Relaxed surfaces of BaMnO3 (P63/mmc)

Miller indices refer to the conventional cell with roughly a = 5.7 Å, c = 4.8 Å. A slab's termination, or an adsorbate's site, needn't be the most stable one. Unless it was free, the lattice is the bulk crystal's, which may come from another functional.

A (10-11) slab (12 Ba, 12 Mn and 36 O atoms), relaxed in r2SCAN with the first 24 atoms held:
60
Lattice="7.4649 0 0 3.0923 10.5537 0 0 0 26.1398" pbc="T T F"
O 2.386 2.702 11.346
O 8.878 5.051 11.347
O 7.665 7.979 11.346
O 6.692 10.328 11.347
Mn 8.105 3.355 11.697
Mn 5.919 8.632 11.697
O 7.332 1.659 12.047
O 6.359 4.008 12.048
O 5.146 6.936 12.047
O 4.173 9.285 12.048
Ba 3.599 4.58 13.133
Ba 8.878 9.857 13.133
O 4.813 1.991 13.26
O 2.627 7.268 13.26
Mn 6.559 2.715 13.42
Mn 4.373 7.991 13.42
O 8.305 3.438 13.581
O 6.118 8.715 13.581
Ba 2.053 0.849 13.708
Ba 7.332 6.126 13.708
O 6.759 1.421 14.793
O 5.786 3.77 14.793
O 4.572 6.698 14.793
O 3.599 9.047 14.793
O 5.091 5.198 7.614
O 10.37 10.475 7.614
Mn 3.694 4.62 8.281
Mn 8.972 9.896 8.281
O 4.216 0.037 8.632
O 3.007 2.952 8.632
O 2.03 5.314 8.632
O 8.286 8.229 8.632
Ba 1.551 0.641 9.45
Ba 6.829 5.918 9.45
O 7.897 3.27 9.831
O 5.71 8.547 9.831
Mn 2.162 3.986 9.939
Mn 7.44 9.263 9.939
O 4.008 4.75 10.071
O 9.287 10.027 10.071
Ba 5.037 2.085 10.445
Ba 2.851 7.362 10.445
Mn 4.991 2.1 15.197
Mn 2.805 7.377 15.197
O 4.247 0.351 15.394
O 2.061 5.628 15.394
O 3.296 2.737 15.61
O 8.574 8.014 15.611
Ba 8.2 3.248 16.396
Ba 6.014 8.524 16.396
O 1.825 0.684 16.818
O 7.104 5.96 16.818
Mn 3.566 1.053 16.924
Mn 8.844 6.33 16.924
O 5.289 2.083 17.027
Ba 4.445 4.901 16.954
O 3.103 7.36 17.027
Ba 9.723 10.178 16.954
O 1.919 5.049 17.944
O 7.197 10.326 17.944

A (21-32) slab (16 Ba, 16 Mn and 48 O atoms), relaxed in r2SCAN with the first 34 atoms held:
80
Lattice="7.4649 0 0 -1.2803 12.3266 0 0 0 28.0413" pbc="T T F"
O 6.426 0.728 11.669
Mn 7.199 2.454 11.807
Mn 6.559 8.618 11.807
O 0.507 4.181 11.945
Ba 3.599 10.489 12.053
O 0.84 9.267 12.164
O 5.453 2.983 12.326
O -0.706 6.992 12.764
O 3.907 0.708 12.926
Ba -0.133 11.813 13.037
O 4.24 5.794 13.145
Mn 5.653 1.357 13.283
Mn 5.013 7.521 13.283
O 5.786 9.247 13.421
Ba 2.693 3.229 13.529
O -0.066 2.007 13.639
O 3.267 8.049 13.802
O 4.572 12.059 14.239
O 1.721 5.774 14.402
Ba 6.426 4.552 14.513
O 2.053 10.861 14.62
Mn 4.107 0.261 14.758
Mn 3.467 6.424 14.758
O 4.88 1.987 14.896
Ba 0.507 8.295 15.004
O 5.212 7.073 15.115
O 2.361 0.789 15.277
O 3.666 4.798 15.715
O -0.466 10.841 15.877
Ba 4.24 9.619 15.988
O 1.147 3.601 16.096
Mn 1.92 5.327 16.234
Mn 1.28 11.49 16.234
O 2.693 7.053 16.372
O 2.957 0.246 8.214
O 0.388 10.251 8.555
O 2.185 3.173 8.708
O 4.016 6.052 8.734
Ba 4.847 8.826 8.926
Mn 2.133 11.069 8.914
Mn 2.781 4.897 8.994
O 3.907 11.362 9.109
Ba 0.435 0.209 9.181
O 1.105 5.291 9.463
O 2.381 9.171 9.798
O 7.007 2.914 9.974
Ba 4.093 1.59 10.108
O -0.213 7.964 10.202
Mn 0.658 9.649 10.248
Mn 1.268 3.584 10.271
O 1.424 11.418 10.556
O 3.107 4.34 10.672
Ba 5.826 5.393 10.681
O 6.324 10.218 10.85
O 1.499 1.952 11.223
O 4.781 7.943 11.45
Ba 1.986 6.842 11.602
Ba 7.133 0.939 16.439
O 3.058 12.165 16.592
O 0.156 5.829 16.818
O 1.515 9.89 17.191
Ba 3.294 2.388 17.36
O 6.013 3.442 17.369
O 6.415 8.69 17.485
Mn 0.386 4.197 17.771
Mn -0.283 10.459 17.794
O 0.587 12.144 17.839
Ba 5.026 6.191 17.933
O 2.113 4.867 18.067
O 5.458 10.937 18.244
O 0.55 2.49 18.578
Ba 1.22 7.573 18.861
O 3.932 8.746 18.932
Mn 6.338 2.884 19.047
Mn 5.706 9.039 19.127
Ba 2.992 11.282 19.115
O 5.104 1.728 19.307
O 6.934 4.608 19.334
O -0.013 9.857 19.487
O 6.162 7.536 19.827

A (11-22) slab (12 Ba, 12 Mn and 36 O atoms), relaxed in r2SCAN with the first 24 atoms held:
60
Lattice="7.4649 0 0 0 9.8924 0 0 0 26.8314" pbc="T T F"
O 0.507 1.468 11.577
O 4.24 3.479 11.577
Ba 0.507 6.595 11.577
Ba 4.24 8.244 11.577
O 5.212 5.68 12.395
O 1.48 9.159 12.395
Mn 7.199 0 12.496
Mn 3.467 4.946 12.496
O 5.453 0.734 12.598
O 1.721 4.212 12.598
Ba 2.693 1.649 13.416
Ba 6.426 3.298 13.416
O 2.693 6.414 13.416
O 6.426 8.425 13.416
O 7.399 0.734 14.234
O 3.666 4.212 14.234
Mn 5.653 0 14.335
Mn 1.92 4.946 14.335
O 0.175 5.68 14.436
O 3.907 9.159 14.436
O 4.88 1.468 15.254
O 1.147 3.479 15.254
Ba 4.88 6.595 15.254
Ba 1.147 8.244 15.254
O 7.231 5.694 7.776
O 7.185 3.008 8.176
Ba 6.762 8.228 8.281
O 4.585 9.576 8.406
Mn 6.534 4.455 8.586
O 1.17 0.567 8.827
Mn 2.854 9.627 8.756
O 4.819 4.266 8.871
O 2.028 8.333 9.797
Ba 1.945 3.212 9.922
Ba 5.579 1.636 10.001
O 5.633 6.689 9.983
O 6.834 4.376 10.364
O 3.011 0.788 10.609
Mn 5.002 5.144 10.587
Mn 1.326 9.886 10.624
O 3.219 5.657 10.786
O 6.984 9.186 10.754
O 5.901 9.181 16.045
O 2.136 5.653 16.078
O 6.108 4.158 16.222
Mn 0.328 4.953 16.207
Mn 4.117 9.694 16.244
O 2.285 0.569 16.468
Ba 3.541 3.311 16.83
O 3.487 8.15 16.849
Ba 7.174 1.734 16.909
O 7.091 6.505 17.034
O 4.301 0.68 17.96
O 0.484 4.379 18.004
Mn 6.265 5.211 18.076
Mn 2.586 0.492 18.246
O 4.534 5.263 18.425
Ba 2.357 6.611 18.55
O 1.935 1.94 18.655
O 1.889 9.146 19.057

A (11-21) slab (20 Ba, 20 Mn and 60 O atoms), relaxed in r2SCAN with the first 34 atoms held:
100
Lattice="9.8924 0 0 0 11.1792 0 0 0 27.9417" pbc="T T F"
O 4.212 1.432 11.718
O 9.159 7.022 11.718
Mn 0 5.34 12.197
Mn 4.946 10.929 12.197
O 0.734 3.658 12.676
O 5.68 9.247 12.676
Ba 1.649 0.783 12.811
O 6.414 0.783 12.811
O 1.468 6.372 12.811
Ba 6.595 6.372 12.811
O 5.68 3.497 12.946
O 0.734 9.087 12.946
Mn 4.946 1.815 13.425
Mn 0 7.405 13.425
O 4.212 0.133 13.903
O 9.159 5.723 13.903
O 3.479 2.847 14.038
Ba 8.244 2.847 14.038
Ba 3.298 8.437 14.038
O 8.425 8.437 14.038
O 4.212 5.562 14.174
O 9.159 11.151 14.174
Mn 4.946 3.88 14.652
Mn 0 9.469 14.652
O 5.68 2.198 15.131
O 0.734 7.787 15.131
Ba 1.649 4.912 15.266
O 6.414 4.912 15.266
O 1.468 10.502 15.266
Ba 6.595 10.502 15.266
O 0.734 2.037 15.401
O 5.68 7.627 15.401
Mn 0 0.355 15.88
Mn 4.946 5.945 15.88
O 0.804 0.787 8.108
O 5.75 6.377 8.108
O 6.619 3.849 8.16
O 1.673 9.439 8.16
Ba 1.797 3.723 8.284
Ba 6.743 9.313 8.284
Mn 5.13 4.565 8.601
Mn 0.184 10.155 8.601
O 4.164 3.039 8.808
O 9.11 8.628 8.808
O 8.384 0.133 9.081
O 3.437 5.723 9.081
Ba 3.155 0.19 9.277
O 9.214 2.92 9.259
Ba 8.101 5.78 9.277
O 4.268 8.51 9.259
Mn 9.805 1.177 9.646
Mn 4.858 6.767 9.646
Ba 6.635 2.208 10.246
Ba 1.688 7.798 10.246
O 5.6 5.079 10.283
O 0.654 10.668 10.283
O 1.452 2.201 10.385
O 6.399 7.791 10.385
O 0.735 4.96 10.46
O 5.681 10.55 10.46
Mn 9.879 3.238 10.978
Mn 4.933 8.828 10.978
O 9.101 1.607 11.436
O 4.155 7.197 11.436
O 8.418 4.319 11.58
O 3.472 9.909 11.58
Ba 3.317 4.386 11.665
Ba 8.263 9.976 11.665
Ba 3.243 1.341 16.443
O 4.207 4.244 16.367
Ba 8.189 6.93 16.443
O 9.153 9.834 16.367
O 8.446 1.394 16.536
O 3.5 6.984 16.536
O 9.228 4.131 16.655
O 4.282 9.721 16.655
Mn 0.046 2.425 17.167
Mn 4.992 8.015 17.167
O 0.728 0.692 17.567
Ba 6.739 3.413 17.616
O 5.674 6.281 17.567
Ba 1.793 9.003 17.616
O 1.518 3.511 17.723
O 6.464 9.1 17.723
O 5.718 0.767 17.82
O 0.771 6.356 17.82
Mn 0.055 4.512 18.406
Mn 5.001 10.102 18.406
O 9.184 2.882 18.801
Ba 3.352 5.09 18.846
O 4.238 8.472 18.801
Ba 8.298 10.68 18.846
O 3.55 0.05 18.892
O 8.496 5.64 18.893
Mn 4.9 1.099 19.378
O 4.776 2.821 19.395
Mn 9.846 6.689 19.378
O 9.723 8.41 19.395
O 0.83 5.189 19.98
O 5.776 10.779 19.98

A (11-21) slab (20 Ba, 20 Mn and 60 O atoms), relaxed in r2SCAN with the first 32 atoms held:
100
Lattice="9.8924 0 0 0 11.1792 0 0 0 28.0769" pbc="T T F"
Mn 0 1.21 12.197
Mn 4.946 6.8 12.197
O 5.68 5.118 12.676
O 0.734 10.707 12.676
O 1.468 2.242 12.811
Ba 6.595 2.242 12.811
Ba 1.649 7.832 12.811
O 6.414 7.832 12.811
O 0.734 4.957 12.946
O 5.68 10.546 12.946
Mn 0 3.275 13.425
Mn 4.946 8.864 13.425
O 9.159 1.593 13.903
O 4.212 7.182 13.903
Ba 3.298 4.307 14.038
O 8.425 4.307 14.038
O 3.479 9.897 14.038
Ba 8.244 9.897 14.038
O 4.212 1.432 14.174
O 9.159 7.022 14.174
Mn 0 5.34 14.652
Mn 4.946 10.929 14.652
O 0.734 3.658 15.131
O 5.68 9.247 15.131
Ba 1.649 0.783 15.266
O 6.414 0.783 15.266
O 1.468 6.372 15.266
Ba 6.595 6.372 15.266
O 5.68 3.497 15.401
O 0.734 9.087 15.401
Mn 4.946 1.815 15.88
Mn 0 7.405 15.88
O 5.641 2.155 8.118
O 0.913 7.665 8.064
Ba 1.863 10.897 8.269
O 6.685 10.936 8.266
O 9.768 4.408 8.524
Mn 0.009 6.097 8.603
Mn 5.151 0.423 8.664
O 4.191 10.032 8.827
O 8.543 7.131 9.109
O 3.398 1.557 9.158
Ba 8.009 1.933 9.174
O 9.345 9.891 9.217
O 4.103 4.359 9.313
Ba 3.432 7.414 9.315
Mn 4.814 2.661 9.66
Mn 0.105 8.219 9.655
O 0.801 6.395 10.189
O 5.599 0.977 10.331
Ba 6.726 9.306 10.263
O 6.358 3.659 10.37
O 1.555 9.24 10.358
O 0.751 0.825 10.471
Ba 1.728 3.728 10.459
O 5.672 6.461 10.508
Mn 4.941 4.718 10.934
Mn 0.037 10.299 10.953
O 9.22 8.602 11.374
O 8.452 0.147 11.533
O 4.164 3.082 11.482
O 3.467 5.809 11.582
Ba 8.155 5.818 11.612
Ba 3.342 0.258 11.671
O 9.149 2.888 11.709
O 4.214 8.498 11.718
O 4.203 0.137 16.367
Ba 8.288 2.767 16.406
O 9.16 5.706 16.359
O 3.506 2.878 16.544
Ba 3.209 8.386 16.465
O 8.413 8.396 16.495
O 9.11 11.122 16.594
O 4.274 5.602 16.703
Mn 4.984 3.905 17.124
Mn 9.887 9.487 17.143
O 5.697 2.199 17.606
O 0.725 7.743 17.569
Ba 6.674 10.476 17.618
O 0.653 2.048 17.746
O 6.501 4.964 17.719
O 1.412 10.545 17.707
Ba 1.78 4.898 17.814
O 5.747 7.809 17.888
Mn 9.76 0.364 18.417
Mn 5.051 5.985 18.422
Ba 8.379 6.79 18.762
O 9.049 9.845 18.764
Ba 3.063 1.092 18.903
O 8.344 1.468 18.919
O 4.399 4.314 18.86
O 3.597 7.073 18.967
O 9.137 4.172 19.25
Mn 0.205 2.602 19.413
Mn 4.955 8.107 19.474
O 4.822 9.796 19.553
O 1.739 3.268 19.811
Ba 6.809 3.307 19.808
O 0.694 0.87 19.959
O 5.86 6.539 20.013
